Relaxed structures: I-4 Zr3Te(100) on Fd-3m C(100)

1 cell of Zr3Te(100) on 10 of C(100), with [001] along [01-3]; the film is strained by −0.4% and −1.0% in the plane and +0.9% along its normal. The learned potential PET-MAD placed the film on the substrate, for up to three pairs of terminations. DFT then relaxed up to 6 Å on each side of the interface, with the rest of the substrate held and the rest of the film rigid, and the same atoms of each slab alone.

The strained slab of I-4 Zr3Te(100) alone (12 Te and 36 Zr atoms), relaxed in r2SCAN+rVV10:
48
Lattice="2.5165 5.0329 0 -10.0658 5.0329 0 0 0 30.24" pbc="T T F"
Zr -5.209 3.355 7.109
Te -5.549 8.322 7.228
Zr -2.109 4.89 7.354
Zr -7.257 6.059 7.801
Te 0.669 5.254 8.069
Zr -0.017 2.431 8.385
Zr -4.351 5.812 8.808
Zr -3.505 2.522 9.155
Zr -7.333 8.842 9.529
Zr -6.568 3.922 9.952
Zr -1.23 4.383 10.321
Te -8.462 6.248 10.381
Zr -1.216 1.149 11.135
Te -2.91 6.604 11.222
Zr -5.92 6.796 11.558
Zr -4.025 4.026 12.039
Zr 1.229 3.399 12.45
Zr -8.441 4.61 12.696
Te -1.537 3.109 13.222
Zr -1.009 5.972 13.4
Zr -3.804 7.379 13.864
Te -5.809 5.234 14.043
Zr -0.488 0.611 14.573
Zr -7.234 7.606 14.825
Zr -3.537 3.844 15.256
Zr -0.255 3.938 15.744
Zr -7.568 4.299 16.13
Te -2.161 6.293 16.061
Zr -4.977 6.175 16.868
Te -9.187 6.591 16.939
Zr -2.124 1.761 17.272
Zr -7.826 9.053 17.749
Zr -5.09 3.43 18.127
Zr -2.135 4.595 18.381
Te -5.344 8.146 18.924
Zr -7.305 5.968 19.198
Zr -0.042 2.277 19.664
Te 0.47 5.195 19.738
Zr -4.165 5.725 20.309
Zr -3.502 2.552 20.433
Zr -7.415 8.714 20.945
Zr -6.527 3.861 21.416
Zr -1.33 4.258 21.722
Te -8.548 6.099 22.02
Zr -1.492 1.377 22.377
Zr -5.684 6.533 22.745
Te -2.648 6.651 22.87
Zr -4.037 4.213 23.117

The strained slab of I-4 Zr3Te(100) alone (12 Te and 36 Zr atoms), relaxed in r2SCAN+rVV10:
48
Lattice="2.5165 5.0329 0 -10.0658 5.0329 0 0 0 30.24" pbc="T T F"
Zr -5.57 7.693 7.144
Te -6.807 5.153 7.37
Zr -9.866 5.1 7.592
Zr -3.048 4.99 7.848
Te -0.092 4.633 8.231
Zr -5.432 2.786 8.525
Zr -8.076 7.438 8.809
Zr -1.484 2.215 9.233
Zr -5.102 6.105 9.812
Zr -8.243 4.225 9.945
Te -3.608 3.733 10.507
Zr -1.645 5.865 10.606
Zr 1.158 4.498 11.028
Te 0.603 1.641 11.273
Zr -6.235 3.127 11.852
Zr -6.707 6.973 12.115
Zr -1.809 2.642 12.494
Zr -3.703 5.323 12.983
Te -0.675 5.212 13.299
Zr -9.092 4.723 13.368
Zr 0.92 2.888 14.107
Te -6.287 4.802 14.177
Zr -4.324 2.521 14.511
Zr -5.135 7.369 14.987
Zr -1.25 1.154 15.42
Zr -2.029 4.211 15.665
Te -7.372 8.833 16.192
Zr -7.915 5.94 16.369
Zr -5.112 4.549 16.833
Te -3.109 6.691 17.012
Zr 0.066 3.14 17.542
Zr -2.873 1.941 17.794
Zr -5.611 7.64 18.175
Zr 0.069 0.295 18.688
Te -6.994 5.181 18.993
Zr -2.774 4.733 19.092
Zr -5.329 2.914 19.882
Te 0.039 4.826 19.869
Zr -8.124 7.52 20.297
Zr -1.314 2.359 20.731
Zr -5.066 6.127 21.075
Zr -8.339 4.326 21.402
Zr -1.585 6.041 21.875
Te -3.424 3.833 22.114
Zr 1.18 4.528 22.45
Zr -6.187 3.322 22.896
Te 0.432 1.74 23.041
Zr -6.745 6.952 23.116

The interface (160 C, 20 H, 12 Te and 36 Zr atoms), relaxed in r2SCAN+rVV10:
228
Lattice="2.5165 5.0329 0 -10.0658 5.0329 0 0 0 46.08" pbc="T T F"
H -0.246 1.26 7.036
H -5.279 3.776 7.036
H -2.762 3.776 7.036
H -0.246 3.776 7.036
H -7.795 6.293 7.036
H -5.279 6.293 7.036
H -2.762 6.293 7.036
H -0.246 6.293 7.036
H -7.795 8.809 7.036
H -5.279 8.809 7.036
H -1.362 1.256 7.801
H -6.395 3.772 7.801
H -3.878 3.772 7.801
H -1.362 3.772 7.801
H 1.155 3.772 7.801
H -8.911 6.288 7.801
H -6.395 6.288 7.801
H -3.878 6.288 7.801
H -1.362 6.288 7.801
H -6.395 8.805 7.801
C -2.368 1.259 8.053
C 0.149 1.259 8.053
C -7.401 3.776 8.053
C -4.884 3.776 8.053
C -2.368 3.775 8.053
C 0.148 3.775 8.053
C -7.401 6.292 8.053
C -4.884 6.292 8.053
C -2.368 6.292 8.053
C -7.401 8.808 8.053
C -2.522 2.517 8.888
C -0.005 2.517 8.888
C -7.555 5.034 8.888
C -5.038 5.034 8.888
C -2.522 5.034 8.888
C -0.005 5.034 8.888
C 2.511 5.034 8.888
C -7.555 7.55 8.888
C -5.038 7.55 8.888
C -2.522 7.55 8.888
C -3.776 2.517 9.787
C -1.26 2.517 9.787
C 1.257 2.517 9.787
C -8.809 5.033 9.787
C -6.293 5.033 9.787
C -3.776 5.033 9.787
C -1.26 5.033 9.787
C 1.257 5.033 9.787
C -6.293 7.55 9.787
C -3.776 7.55 9.787
C -1.258 1.258 10.67
C -6.291 3.775 10.67
C -3.774 3.775 10.67
C -1.258 3.775 10.67
C 1.259 3.774 10.67
C -8.807 6.291 10.67
C -6.291 6.291 10.67
C -3.774 6.291 10.67
C -1.258 6.291 10.67
C -6.291 8.807 10.67
C -2.517 1.258 11.558
C 0 1.258 11.558
C -7.549 3.774 11.558
C -5.033 3.774 11.558
C -2.517 3.774 11.558
C 0 3.774 11.558
C -7.55 6.291 11.558
C -5.033 6.291 11.558
C -2.517 6.291 11.558
C -7.55 8.807 11.558
C 0 0 12.444
C -5.033 2.517 12.444
C -2.517 2.517 12.444
C 0 2.517 12.444
C -7.549 5.033 12.444
C -5.033 5.033 12.444
C -2.517 5.033 12.444
C 0 5.033 12.444
C -7.549 7.549 12.444
C -5.033 7.549 12.444
C -3.775 2.517 13.333
C -1.258 2.517 13.333
C 1.258 2.517 13.333
C -8.808 5.033 13.333
C -6.291 5.033 13.333
C -3.775 5.033 13.333
C -1.258 5.033 13.333
C 1.258 5.033 13.333
C -6.291 7.549 13.333
C -3.775 7.549 13.333
C -1.258 1.258 14.223
C -6.291 3.775 14.223
C -3.775 3.775 14.223
C -1.258 3.775 14.223
C 1.258 3.775 14.223
C -8.808 6.291 14.223
C -6.291 6.291 14.223
C -3.775 6.291 14.223
C -1.258 6.291 14.223
C -6.291 8.808 14.223
C -2.516 1.258 15.113
C 0 1.258 15.113
C -7.549 3.775 15.113
C -5.033 3.775 15.113
C -2.517 3.775 15.113
C 0 3.775 15.113
C -7.549 6.291 15.113
C -5.033 6.291 15.113
C -2.517 6.291 15.113
C -7.549 8.808 15.113
C 0 0 16.003
C -5.033 2.517 16.003
C -2.517 2.517 16.003
C 0 2.517 16.003
C -7.549 5.033 16.003
C -5.033 5.033 16.003
C -2.517 5.033 16.003
C 0 5.033 16.003
C -7.549 7.549 16.003
C -5.033 7.549 16.003
C -3.775 2.517 16.892
C -1.258 2.517 16.892
C 1.258 2.517 16.892
C -8.808 5.033 16.892
C -6.291 5.033 16.892
C -3.775 5.033 16.892
C -1.258 5.033 16.892
C 1.258 5.033 16.892
C -6.291 7.549 16.892
C -3.775 7.549 16.892
C -1.246 1.255 17.781
C -6.294 3.768 17.779
C -3.774 3.784 17.786
C -1.251 3.773 17.774
C 1.262 3.773 17.784
C -8.811 6.289 17.786
C -6.298 6.289 17.775
C -3.774 6.283 17.787
C -1.255 6.304 17.784
C -6.301 8.811 17.778
C -2.495 1.275 18.648
C -5.05 8.787 18.646
C 0.004 1.231 18.705
C 0.009 3.747 18.663
C -5.041 3.773 18.685
C -2.5 3.8 18.662
C -7.56 6.305 18.662
C -5.047 6.269 18.665
C -2.512 6.302 18.694
C -7.554 8.836 18.695
C -2.486 2.582 19.535
C -7.582 5.015 19.495
C 0.026 5.023 19.48
C -5.058 7.497 19.532
C 0.008 2.437 19.592
C -5.047 2.534 19.59
C -5.061 5.02 19.58
C -2.477 5.041 19.578
C -7.55 7.621 19.56
C 0.001 0.003 19.681
C -3.741 2.569 20.434
C -6.399 5.016 20.438
C -1.155 5.024 20.41
C -1.255 2.521 20.511
C -8.732 5.015 20.546
C -3.768 5.03 20.47
C 1.176 5.026 20.505
C -8.792 7.536 20.483
C -6.292 7.543 20.452
C -3.837 7.55 20.47
C -0.83 6.314 21.142
C -6.71 6.293 21.244
C -6.732 3.758 21.304
C -3.699 3.79 21.332
C -0.826 3.801 21.318
C 0.883 3.76 21.325
C -8.359 6.295 21.296
C -3.84 6.311 21.302
C -1.779 1.27 21.356
C -5.888 8.747 21.368
Zr -5.245 5.112 22.603
Te -2.313 6.185 22.754
Zr -2.424 3.181 22.972
Zr -7.606 7.414 23.066
Zr 0.416 4.741 23.325
Zr -4.641 8.14 23.542
Te -0.11 1.738 24.218
Te -4.539 3.795 25.14
Zr -2.591 5.875 25.358
Zr -6.714 9.373 25.58
Zr -6.011 6.252 25.715
Zr -2.104 2.474 26.216
Zr 1.172 2.565 26.671
Te -0.647 4.862 27.046
Zr -3.79 7.927 27.181
Zr -3.607 4.737 27.947
Te -7.791 5.234 27.958
Zr -0.728 0.404 28.291
Zr -6.43 7.696 28.768
Zr -3.666 2.042 29.2
Zr -0.754 3.253 29.446
Te -3.915 6.785 29.973
Zr -5.905 4.615 30.15
Zr -8.699 6.022 30.614
Te 1.879 3.877 30.793
Zr -2.867 4.287 31.323
Zr -2.063 1.216 31.575
Zr -5.915 7.52 32.006
Zr -5.15 2.581 32.495
Te -7.056 4.936 32.811
Zr 0.119 2.942 32.88
Zr -7.356 9.851 33.618
Te -1.5 5.234 33.689
Zr -4.505 5.396 33.996
Zr -2.641 2.668 34.53
Zr -7.48 7.091 34.913
Zr -4.507 8.259 35.141
Te -0.177 1.725 35.705
Zr 0.406 4.551 35.875
Te -4.43 3.835 36.5
Zr -2.43 5.972 36.451
Zr -6.535 9.393 36.939
Zr -5.871 6.242 37.231
Zr -2.159 2.517 37.672
Zr -8.678 7.6 38
Zr -3.969 8.136 38.396
Te -0.628 4.874 38.704
Zr -3.647 5.016 39.017

The strained slab of I-4 Zr3Te(100) alone (12 Te and 36 Zr atoms), relaxed in r2SCAN+rVV10:
48
Lattice="2.5165 5.0329 0 -10.0658 5.0329 0 0 0 30.24" pbc="T T F"
Te -1.838 5.331 6.637
Zr -4.833 5.61 7.406
Zr -3.077 2.83 7.622
Zr -7.566 7.083 8.225
Te -0.419 1.678 8.428
Zr -4.634 8.414 8.44
Zr 0.055 4.57 8.857
Zr -2.63 6.08 9.445
Te -4.572 3.934 9.754
Zr -6.906 9.44 10.101
Zr -6.015 6.314 10.459
Zr -2.237 2.473 10.681
Zr 0.945 2.599 11.166
Te -0.971 4.957 11.585
Zr -3.869 8.034 11.744
Zr -3.759 4.835 12.471
Te -8.01 5.276 12.489
Zr 1.569 5.478 12.823
Zr -6.649 7.738 13.299
Zr -3.885 2.084 13.732
Zr -0.973 3.295 13.978
Te -4.134 6.826 14.504
Zr -6.124 4.656 14.682
Zr -8.918 6.064 15.145
Te 1.66 3.918 15.324
Zr -3.086 4.328 15.854
Zr -2.282 1.258 16.106
Zr -6.134 7.562 16.537
Zr -2.853 7.655 17.026
Te -7.275 4.978 17.342
Zr -0.1 2.984 17.411
Zr -7.575 9.893 18.15
Te -1.719 5.276 18.22
Zr -4.723 5.438 18.527
Zr -2.86 2.71 19.061
Zr -7.699 7.132 19.444
Zr -4.726 8.301 19.672
Te -0.396 1.766 20.237
Zr 0.187 4.592 20.406
Te -4.649 3.876 21.032
Zr -2.649 6.014 20.982
Zr -6.754 9.435 21.471
Zr -6.09 6.284 21.762
Zr -2.378 2.558 22.203
Zr 1.168 2.608 22.532
Zr -4.188 8.177 22.927
Te -0.847 4.915 23.235
Zr -3.866 5.058 23.548
